Relaxed structures from a DFT study of the gas-phase oxidative addition Ru(C2H5)Cp(CO) + H2O → RuH(C2H5)Cp(OH)(CO)

They can include metastable forms and fragments. Learned potentials proposed many of the starting structures.

A free molecule (8 C, 12 H, 2 O and 1 Ru atoms, singlet), relaxed in ωB97X-D3(BJ):
23
pbc="F F F"
Ru -0.032 -0.398 0.16
C -0.631 1.596 -0.237
H 0.115 2.301 0.162
H -0.573 1.682 -1.337
C -2.027 1.973 0.245
H -2.781 1.261 -0.127
H -2.087 1.974 1.346
H -2.32 2.98 -0.103
C 2.111 -0.108 0.478
H 2.497 0.746 1.033
C 1.726 -1.374 1.037
H 1.78 -1.648 2.09
C 1.33 -2.229 -0.042
H 0.978 -3.256 0.041
C 1.454 -1.484 -1.241
H 1.133 -1.823 -2.225
C 1.934 -0.179 -0.938
H 2.129 0.618 -1.653
C -1.468 -1.019 1.189
O -2.34 -1.4 1.818
H -0.043 0.502 1.433
O -1.363 -0.765 -1.321
H -1.522 0.049 -1.809
